Relaxed structures: amorphous Zr0.8La0.2O1.16N0.5 on 4H-SiC

The learned potential PET-MAD made the insulator by melting and quenching. DFT then relaxed each cell, the stacks only partly.

A periodic stack with two interfaces, and hydrogen caps where the channel is cut (C120H24La7N21O49Si120Zr29), relaxed in r2SCAN:
370
Lattice="9.2284 5.328 0 -9.2284 5.328 0 0 0 44.5538" pbc="T T T"
Si -1.562 2.688 0.044
Si 1.506 2.704 0.021
Si 4.604 2.69 0.023
Si 3.084 5.349 0.036
Si 6.141 5.328 0.009
Si -0.004 5.355 0.025
Si 1.537 7.997 0.009
Si -1.557 8.001 0.074
C -3.086 1.782 0.624
C -0.02 1.786 0.616
C 3.048 1.813 0.619
C -7.712 4.46 0.602
C -4.625 4.472 0.578
C -1.55 4.469 0.603
C 1.526 4.469 0.644
C 4.609 4.457 0.64
C -3.091 7.112 0.635
C -0.005 7.119 0.64
C 3.084 7.13 0.612
C 7.672 4.447 0.654
Si -0.002 1.773 2.515
Si 3.071 1.781 2.509
Si -7.693 4.444 2.502
Si -4.615 4.447 2.484
Si -1.544 4.448 2.507
Si 1.536 4.443 2.525
Si 4.615 4.441 2.521
Si 7.689 4.441 2.529
Si -3.081 7.098 2.515
Si 0.001 7.105 2.525
Si 3.081 7.111 2.508
Si 6.149 7.102 2.513
C -1.538 0.888 3.142
C 1.538 0.888 3.142
C -6.152 3.552 3.142
C -3.076 3.552 3.142
C 0 3.552 3.142
C 3.076 3.552 3.142
C 6.152 3.552 3.142
C -4.614 6.216 3.142
C -1.538 6.216 3.142
C 1.538 6.216 3.142
C 4.614 6.216 3.142
C 0 8.88 3.142
Si -1.538 0.888 5.036
Si 1.538 0.888 5.036
Si -6.152 3.552 5.036
Si -3.076 3.552 5.036
Si 0 3.552 5.036
Si 3.076 3.552 5.036
Si 6.152 3.552 5.036
Si -4.614 6.216 5.036
Si -1.538 6.216 5.036
Si 1.538 6.216 5.036
Si 4.614 6.216 5.036
Si 0 8.88 5.036
C -3.076 1.776 5.666
C 0 1.776 5.666
C 3.076 1.776 5.666
C -7.69 4.44 5.666
C -4.614 4.44 5.666
C -1.538 4.44 5.666
C 1.538 4.44 5.666
C 4.614 4.44 5.666
C 7.69 4.44 5.666
C -3.076 7.104 5.666
C 0 7.104 5.666
C 3.076 7.104 5.666
Si -3.076 1.776 7.554
Si 0 1.776 7.554
Si 3.076 1.776 7.554
Si -7.69 4.44 7.554
Si -4.614 4.44 7.554
Si -1.538 4.44 7.554
Si 1.538 4.44 7.554
Si 4.614 4.44 7.554
Si 7.69 4.44 7.554
Si -3.076 7.104 7.554
Si 0 7.104 7.554
Si 3.076 7.104 7.554
C 0 0 8.178
C -4.614 2.664 8.178
C -1.538 2.664 8.178
C 1.538 2.664 8.178
C 4.614 2.664 8.178
C -6.152 5.328 8.178
C -3.076 5.328 8.178
C 0 5.328 8.178
C 3.076 5.328 8.178
C 6.152 5.328 8.178
C -1.538 7.992 8.178
C 1.538 7.992 8.178
Si 0 0 10.071
Si -4.614 2.664 10.071
Si -1.538 2.664 10.071
Si 1.538 2.664 10.071
Si 4.614 2.664 10.071
Si -6.152 5.328 10.071
Si -3.076 5.328 10.071
Si 0 5.328 10.071
Si 3.076 5.328 10.071
Si 6.152 5.328 10.071
Si -1.538 7.992 10.071
Si 1.538 7.992 10.071
C -3.076 1.776 10.702
C 0 1.776 10.702
C 3.076 1.776 10.702
C -7.69 4.44 10.702
C -4.614 4.44 10.702
C -1.538 4.44 10.702
C 1.538 4.44 10.702
C 4.614 4.44 10.702
C 7.69 4.44 10.702
C -3.076 7.104 10.702
C 0 7.104 10.702
C 3.076 7.104 10.702
H -3.076 1.776 11.772
H 0 1.776 11.772
H 3.076 1.776 11.772
H -7.69 4.44 11.772
H -4.614 4.44 11.772
H -1.538 4.44 11.772
H 1.538 4.44 11.772
H 4.614 4.44 11.772
H 7.69 4.44 11.772
H -3.076 7.104 11.772
H 0 7.104 11.772
H 3.076 7.104 11.772
H -3.076 1.776 15.632
H 0 1.776 15.632
H 3.076 1.776 15.632
H -7.69 4.44 15.632
H -4.614 4.44 15.632
H -1.538 4.44 15.632
H 1.538 4.44 15.632
H 4.614 4.44 15.632
H 7.69 4.44 15.632
H -3.076 7.104 15.632
H 0 7.104 15.632
H 3.076 7.104 15.632
C -3.076 1.776 16.702
C 0 1.776 16.702
C 3.076 1.776 16.702
C -7.69 4.44 16.702
C -4.614 4.44 16.702
C -1.538 4.44 16.702
C 1.538 4.44 16.702
C 4.614 4.44 16.702
C 7.69 4.44 16.702
C -3.076 7.104 16.702
C 0 7.104 16.702
C 3.076 7.104 16.702
Si 0 0 17.333
Si -4.614 2.664 17.333
Si -1.538 2.664 17.333
Si 1.538 2.664 17.333
Si 4.614 2.664 17.333
Si -6.152 5.328 17.333
Si -3.076 5.328 17.333
Si 0 5.328 17.333
Si 3.076 5.328 17.333
Si 6.152 5.328 17.333
Si -1.538 7.992 17.333
Si 1.538 7.992 17.333
C 0 0 19.227
C -4.614 2.664 19.227
C -1.538 2.664 19.227
C 1.538 2.664 19.227
C 4.614 2.664 19.227
C -6.152 5.328 19.227
C -3.076 5.328 19.227
C 0 5.328 19.227
C 3.076 5.328 19.227
C 6.152 5.328 19.227
C -1.538 7.992 19.227
C 1.538 7.992 19.227
Si -3.076 1.776 19.85
Si 0 1.776 19.85
Si 3.076 1.776 19.85
Si -7.69 4.44 19.85
Si -4.614 4.44 19.85
Si -1.538 4.44 19.85
Si 1.538 4.44 19.85
Si 4.614 4.44 19.85
Si 7.69 4.44 19.85
Si -3.076 7.104 19.85
Si 0 7.104 19.85
Si 3.076 7.104 19.85
C -3.076 1.776 21.738
C 0 1.776 21.738
C 3.076 1.776 21.738
C -7.69 4.44 21.738
C -4.614 4.44 21.738
C -1.538 4.44 21.738
C 1.538 4.44 21.738
C 4.614 4.44 21.738
C 7.69 4.44 21.738
C -3.076 7.104 21.738
C 0 7.104 21.738
C 3.076 7.104 21.738
Si -1.538 0.888 22.369
Si 1.538 0.888 22.369
Si -6.152 3.552 22.369
Si -3.076 3.552 22.369
Si 0 3.552 22.369
Si 3.076 3.552 22.369
Si 6.152 3.552 22.369
Si -4.614 6.216 22.369
Si -1.538 6.216 22.369
Si 1.538 6.216 22.369
Si 4.614 6.216 22.369
Si 0 8.88 22.369
C -1.538 0.888 24.262
C 1.538 0.888 24.262
C -6.152 3.552 24.262
C -3.076 3.552 24.262
C 0 3.552 24.262
C 3.076 3.552 24.262
C 6.152 3.552 24.262
C -4.614 6.216 24.262
C -1.538 6.216 24.262
C 1.538 6.216 24.262
C 4.614 6.216 24.262
C 0 8.88 24.262
Si -0.001 1.77 24.901
Si 3.076 1.776 24.863
Si -7.691 4.441 24.908
Si -4.61 4.433 24.881
Si -1.533 4.43 24.893
Si 1.537 4.436 24.881
Si 4.626 4.443 24.88
Si -3.077 7.092 24.877
Si -0.001 7.098 24.909
Si 3.071 7.103 24.902
Si 6.157 7.099 24.902
Si -1.535 9.765 24.904
C -4.599 4.408 26.746
C -6.14 7.105 26.723
C -3.083 7.059 26.748
C 0.002 1.747 26.8
C -7.677 4.449 26.822
C -1.508 4.395 26.78
C 1.551 4.416 26.762
C 4.649 4.437 26.775
C -0.01 7.078 26.813
C 3.062 7.085 26.811
C 6.164 7.077 26.8
C -1.526 9.742 26.799
Si -6.097 5.343 27.346
Si 3.092 5.284 27.333
Si -4.598 7.98 27.304
Si -1.533 2.621 27.423
Si 1.555 2.632 27.389
Si -3.05 5.265 27.396
Si 0.017 5.283 27.417
Si -1.576 7.954 27.405
Si 4.625 7.974 27.414
Si 6.189 5.307 27.462
Si 1.504 8.003 27.463
Si -0.005 10.634 27.452
O 4.601 2.693 28.969
O 3.139 5.213 29.018
O -5.939 5.525 28.967
O -1.742 7.872 29.017
O -1.524 2.55 29.117
N 1.569 2.668 29.106
N -3.02 5.136 29.098
O 0.039 5.159 29.071
O 6.318 5.298 29.112
O 9.171 5.323 29.119
N 4.628 7.925 29.123
N 1.46 8.034 29.193
Zr 3.008 7.041 29.95
Zr 3.024 3.404 30.233
Zr -4.094 6.404 30.176
Zr 0.032 3.395 30.362
Zr -3.291 3.481 30.413
La -7.298 5.021 30.616
Zr 7.643 5.644 30.569
La -0.498 7.008 30.57
N -4.698 4.682 31.308
O -1.471 4.399 31.398
O 0.174 1.491 31.472
O -1.202 9.235 31.526
O -2.861 1.69 31.583
N 1.61 4.076 31.556
N -5.916 7.153 31.594
O -2.881 6.821 31.834
O 2.357 7.28 31.781
Zr 1.679 2.271 32.926
Zr -4.608 5.759 33.084
Zr -2.131 8.308 33.312
Zr -1.489 4.922 33.395
La 1.924 5.745 33.459
N -0.571 6.821 33.57
O 0.009 3.674 33.681
N 6.825 5.06 33.743
Zr 5.891 6.817 33.703
O -6.463 5.663 33.837
N -3.404 4.258 34.01
O -3.897 7.496 34.075
O 2.499 3.492 34.305
N 4.103 6.163 34.568
O 0.511 1.049 34.784
Zr 8.093 5.347 35.406
O -1.754 8.589 35.421
N -2.3 1.931 35.458
La 4.412 3.582 35.61
O -1.366 5.072 35.623
Zr -7.037 5.275 35.79
Zr -0.43 6.985 35.85
La 0.342 3.194 35.924
O 0.615 9.346 36.049
O -5.48 3.747 36.071
Zr -3.067 3.837 36.054
N 1.559 6.366 36.126
Zr 3.522 6.974 36.302
O 2.501 1.862 36.498
O 8.306 5.792 37.532
O -3.738 5.185 37.647
O 3.858 5.248 37.619
O -1.495 3.317 37.678
O -4.052 2.385 37.81
O -3.901 8.217 37.772
N -0.951 6.989 37.918
O 1.074 4.03 38.042
O -6.905 5.05 37.991
Zr -5.257 3.96 38.541
La 0.205 9.216 38.517
Zr -2.339 1.504 38.551
Zr 1.858 5.865 38.605
Zr -2.786 6.71 38.63
O 2.46 7.791 38.571
La 2.148 1.881 38.839
Zr 4.744 4.162 39.242
Zr -0.634 4.113 39.329
N 6.432 5.131 39.788
O 3.978 2.303 40.09
O 3.042 4.955 40.088
O -2.079 5.285 40.158
N -1.709 2.508 40.29
O -8.385 5.75 40.331
N 0.558 5.793 40.282
N -4.788 4.489 40.43
O 0.869 3.14 40.486
O -2.697 7.733 40.573
O -0.203 8.57 40.802
Zr -1.009 6.614 41.442
Zr -3.233 3.611 41.599
Zr 7.232 4.223 41.564
Zr -0.17 1.845 41.683
Zr 1.728 4.679 41.677
Zr -4.725 6.398 41.703
Zr 1.486 9.714 41.849
N -3.03 5.401 42.698
N 9.085 5.319 42.773
N -6.262 5.484 42.781
O -4.434 2.717 42.888
O -1.575 2.726 42.938
O 1.322 2.845 42.912
O 6.211 5.211 42.929
O 0.049 5.426 42.899
O -4.614 7.955 42.949
O 1.51 8.027 42.925
O 3.045 5.328 42.969
O -1.554 7.993 42.979
Si -4.605 2.687 44.52
Si 9.177 5.329 44.539
Si -6.18 5.375 44.508
Si -3.082 5.363 44.462

A periodic stack with two interfaces, and hydrogen caps where the channel is cut (C120H24La7N21O49Si120Zr29), relaxed in r2SCAN:
370
Lattice="9.2284 5.328 0 -9.2284 5.328 0 0 0 44.6907" pbc="T T T"
Si -1.576 2.639 0.034
Si -4.618 2.699 0.023
Si -6.209 5.348 0.01
Si 3.054 5.341 0.025
Si -4.614 7.981 0.005
Si 1.563 7.966 0.004
Si -0.034 10.612 0.017
Si 0.016 5.29 0.07
C 0 1.766 0.579
C 3.068 1.787 0.623
C -1.536 4.417 0.649
C 4.588 4.433 0.611
C -4.623 4.48 0.591
C -3.056 7.104 0.603
C 0.005 7.091 0.603
C 3.091 7.109 0.65
C 6.127 7.088 0.625
C -1.563 9.749 0.619
C 1.517 9.743 0.631
C 1.548 4.439 0.666
Si 0.003 1.775 2.496
Si 3.074 1.78 2.509
Si -1.54 4.434 2.524
Si 1.543 4.434 2.533
Si 4.609 4.439 2.504
Si -4.614 4.452 2.498
Si -3.07 7.102 2.5
Si -0.001 7.104 2.51
Si 3.08 7.104 2.524
Si 6.146 7.097 2.512
Si -1.545 9.762 2.508
Si 1.535 9.761 2.516
C -1.538 0.888 3.142
C 1.538 0.888 3.142
C -6.152 3.552 3.142
C -3.076 3.552 3.142
C 0 3.552 3.142
C 3.076 3.552 3.142
C 6.152 3.552 3.142
C -4.614 6.216 3.142
C -1.538 6.216 3.142
C 1.538 6.216 3.142
C 4.614 6.216 3.142
C 0 8.88 3.142
Si -1.538 0.888 5.036
Si 1.538 0.888 5.036
Si -6.152 3.552 5.036
Si -3.076 3.552 5.036
Si 0 3.552 5.036
Si 3.076 3.552 5.036
Si 6.152 3.552 5.036
Si -4.614 6.216 5.036
Si -1.538 6.216 5.036
Si 1.538 6.216 5.036
Si 4.614 6.216 5.036
Si 0 8.88 5.036
C -3.076 1.776 5.666
C 0 1.776 5.666
C 3.076 1.776 5.666
C -7.69 4.44 5.666
C -4.614 4.44 5.666
C -1.538 4.44 5.666
C 1.538 4.44 5.666
C 4.614 4.44 5.666
C 7.69 4.44 5.666
C -3.076 7.104 5.666
C 0 7.104 5.666
C 3.076 7.104 5.666
Si -3.076 1.776 7.554
Si 0 1.776 7.554
Si 3.076 1.776 7.554
Si -7.69 4.44 7.554
Si -4.614 4.44 7.554
Si -1.538 4.44 7.554
Si 1.538 4.44 7.554
Si 4.614 4.44 7.554
Si 7.69 4.44 7.554
Si -3.076 7.104 7.554
Si 0 7.104 7.554
Si 3.076 7.104 7.554
C 0 0 8.178
C -4.614 2.664 8.178
C -1.538 2.664 8.178
C 1.538 2.664 8.178
C 4.614 2.664 8.178
C -6.152 5.328 8.178
C -3.076 5.328 8.178
C 0 5.328 8.178
C 3.076 5.328 8.178
C 6.152 5.328 8.178
C -1.538 7.992 8.178
C 1.538 7.992 8.178
Si 0 0 10.071
Si -4.614 2.664 10.071
Si -1.538 2.664 10.071
Si 1.538 2.664 10.071
Si 4.614 2.664 10.071
Si -6.152 5.328 10.071
Si -3.076 5.328 10.071
Si 0 5.328 10.071
Si 3.076 5.328 10.071
Si 6.152 5.328 10.071
Si -1.538 7.992 10.071
Si 1.538 7.992 10.071
C -3.076 1.776 10.702
C 0 1.776 10.702
C 3.076 1.776 10.702
C -7.69 4.44 10.702
C -4.614 4.44 10.702
C -1.538 4.44 10.702
C 1.538 4.44 10.702
C 4.614 4.44 10.702
C 7.69 4.44 10.702
C -3.076 7.104 10.702
C 0 7.104 10.702
C 3.076 7.104 10.702
H -3.076 1.776 11.772
H 0 1.776 11.772
H 3.076 1.776 11.772
H -7.69 4.44 11.772
H -4.614 4.44 11.772
H -1.538 4.44 11.772
H 1.538 4.44 11.772
H 4.614 4.44 11.772
H 7.69 4.44 11.772
H -3.076 7.104 11.772
H 0 7.104 11.772
H 3.076 7.104 11.772
H -3.076 1.776 15.632
H 0 1.776 15.632
H 3.076 1.776 15.632
H -7.69 4.44 15.632
H -4.614 4.44 15.632
H -1.538 4.44 15.632
H 1.538 4.44 15.632
H 4.614 4.44 15.632
H 7.69 4.44 15.632
H -3.076 7.104 15.632
H 0 7.104 15.632
H 3.076 7.104 15.632
C -3.076 1.776 16.702
C 0 1.776 16.702
C 3.076 1.776 16.702
C -7.69 4.44 16.702
C -4.614 4.44 16.702
C -1.538 4.44 16.702
C 1.538 4.44 16.702
C 4.614 4.44 16.702
C 7.69 4.44 16.702
C -3.076 7.104 16.702
C 0 7.104 16.702
C 3.076 7.104 16.702
Si 0 0 17.333
Si -4.614 2.664 17.333
Si -1.538 2.664 17.333
Si 1.538 2.664 17.333
Si 4.614 2.664 17.333
Si -6.152 5.328 17.333
Si -3.076 5.328 17.333
Si 0 5.328 17.333
Si 3.076 5.328 17.333
Si 6.152 5.328 17.333
Si -1.538 7.992 17.333
Si 1.538 7.992 17.333
C 0 0 19.227
C -4.614 2.664 19.227
C -1.538 2.664 19.227
C 1.538 2.664 19.227
C 4.614 2.664 19.227
C -6.152 5.328 19.227
C -3.076 5.328 19.227
C 0 5.328 19.227
C 3.076 5.328 19.227
C 6.152 5.328 19.227
C -1.538 7.992 19.227
C 1.538 7.992 19.227
Si -3.076 1.776 19.85
Si 0 1.776 19.85
Si 3.076 1.776 19.85
Si -7.69 4.44 19.85
Si -4.614 4.44 19.85
Si -1.538 4.44 19.85
Si 1.538 4.44 19.85
Si 4.614 4.44 19.85
Si 7.69 4.44 19.85
Si -3.076 7.104 19.85
Si 0 7.104 19.85
Si 3.076 7.104 19.85
C -3.076 1.776 21.738
C 0 1.776 21.738
C 3.076 1.776 21.738
C -7.69 4.44 21.738
C -4.614 4.44 21.738
C -1.538 4.44 21.738
C 1.538 4.44 21.738
C 4.614 4.44 21.738
C 7.69 4.44 21.738
C -3.076 7.104 21.738
C 0 7.104 21.738
C 3.076 7.104 21.738
Si -1.538 0.888 22.369
Si 1.538 0.888 22.369
Si -6.152 3.552 22.369
Si -3.076 3.552 22.369
Si 0 3.552 22.369
Si 3.076 3.552 22.369
Si 6.152 3.552 22.369
Si -4.614 6.216 22.369
Si -1.538 6.216 22.369
Si 1.538 6.216 22.369
Si 4.614 6.216 22.369
Si 0 8.88 22.369
C -1.538 0.888 24.262
C 1.538 0.888 24.262
C -6.152 3.552 24.262
C -3.076 3.552 24.262
C 0 3.552 24.262
C 3.076 3.552 24.262
C 6.152 3.552 24.262
C -4.614 6.216 24.262
C -1.538 6.216 24.262
C 1.538 6.216 24.262
C 4.614 6.216 24.262
C 0 8.88 24.262
Si -0.011 7.105 24.848
Si 3.088 7.1 24.839
Si -3.075 1.778 24.933
Si -0.009 1.773 24.917
Si -7.691 4.449 24.858
Si -4.608 4.444 24.891
Si -1.533 4.435 24.92
Si 1.542 4.432 24.878
Si 4.622 4.436 24.893
Si -6.149 7.102 24.885
Si -3.079 7.105 24.899
Si 7.683 4.442 24.953
C 1.564 4.44 26.748
C 3.095 7.103 26.741
C -3.088 1.79 26.835
C -0.003 1.771 26.807
C -7.676 4.449 26.796
C 4.629 4.437 26.759
C -4.614 4.45 26.767
C -1.516 4.451 26.828
C -6.162 7.095 26.758
C -3.085 7.094 26.769
C -0.005 7.115 26.754
C -1.541 9.761 26.885
Si 1.552 7.986 27.019
Si 3.11 5.321 27.336
Si 1.542 2.668 27.363
Si 4.597 2.656 27.39
Si -6.125 5.34 27.4
Si -3.085 5.328 27.396
Si 0.062 5.348 27.415
Si -4.627 2.703 27.465
Si -1.536 2.664 27.494
Si -9.214 5.33 27.524
Si 6.117 5.344 27.523
Si -1.56 7.942 27.492
O 1.63 2.738 29.012
O 4.582 2.659 29.004
O 3.17 5.434 28.967
O -1.52 2.609 29.125
O -3.149 5.245 29.051
O -6.14 5.369 29.055
N 0.247 5.498 29.088
N 4.373 8.119 29.149
N -9.021 5.35 29.231
N -1.579 7.668 29.195
N 6.01 5.349 29.263
Zr 1.746 4.568 30.232
Zr -3.092 8.716 30.155
Zr -1.43 5.388 30.306
Zr -1.427 0.856 30.397
Zr 1.77 1.135 30.413
Zr -4.722 4.461 30.465
Zr 4.402 6.582 30.501
La 0.244 8.46 30.638
O 0.014 4.281 31.323
N -1.556 9.602 31.318
O 2.362 2.921 31.484
O -2.914 4.435 31.512
N 2.785 5.757 31.571
N 0.157 1.269 31.692
O -1.088 6.692 31.822
N 4.037 8.309 31.835
N -6.082 5.626 31.901
O 6.15 6.617 31.853
O -3.916 8.196 31.916
Zr 0.387 2.923 32.799
Zr 3.645 2.315 32.898
Zr -3.216 3.044 33.051
O 0.834 8.29 33.106
Zr -6.425 3.927 33.241
La 6.629 4.556 33.403
Zr 2.809 5.643 33.598
O -1.328 3.324 33.684
Zr -0.577 6.856 33.705
O 0.837 5.331 33.919
N 4.327 4.303 33.974
N 1.951 2.573 34.148
O -4.436 4.231 34.211
O 3.225 7.404 34.442
O -2.326 7.722 34.423
O 5.993 7.191 34.946
O -6.865 4.703 35.135
O -1.325 5.64 35.318
Zr 1.991 1.197 35.672
O -0.15 1.548 35.713
Zr -4.846 2.955 35.919
Zr 4.469 3.923 36.025
La 0.223 4.161 35.993
Zr -3.133 6.289 35.955
N -5.086 7.209 36.032
O 6.522 4.659 36.335
O 2.67 4.72 36.37
Zr -1.958 1.298 36.563
O -3.694 4.496 36.831
O 2.9 8.037 37.321
O 5.378 7.188 37.524
O 1.706 1.228 37.72
O -2.504 7.181 37.671
O 0.397 5.798 37.791
N -1.341 3.031 37.908
O 4.785 4.029 38.182
O 8.245 5.513 38.211
La 2.726 5.906 38.425
Zr -2.348 9.294 38.505
Zr -3.406 3.478 38.729
La 1.802 9.479 38.717
La -5.496 7.318 38.789
Zr 0.103 2.04 38.949
Zr -1.076 6.162 39.023
O -4.987 4.744 39.162
O 1.724 3.322 39.69
N -0.914 8.111 39.797
O -2.354 4.775 40.071
O 6.496 4.823 40.342
O -7.117 5.909 40.356
O -3.942 7.419 40.499
N 2.106 7.907 40.45
O -3.896 2.331 40.552
O 3.338 5.351 40.641
N 0.152 5.627 40.718
N -0.6 1.872 40.83
Zr 0.28 7.554 41.435
Zr 1.761 4.376 41.52
La -4.719 5.312 41.498
Zr 6.777 6.52 41.498
Zr 3.445 7.086 41.741
Zr -3.077 8.682 41.843
Zr -1.415 4.396 41.911
Zr 1.087 1.078 41.972
N 1.59 2.804 42.905
N 6.078 5.226 42.926
N -2.839 5.297 42.924
O -1.443 8.005 42.962
O -1.713 2.645 43.066
O -4.661 2.805 43.076
O 0.088 5.176 43.116
O -6.432 5.446 43.07
O 2.913 5.446 43.067
O -4.512 7.944 43.059
O 1.653 7.853 43.052
O -0.071 10.537 43.059
Si 1.554 2.701 44.642
Si -3.037 5.33 44.637
Si 6.118 5.307 44.64
Si -1.517 7.983 44.665
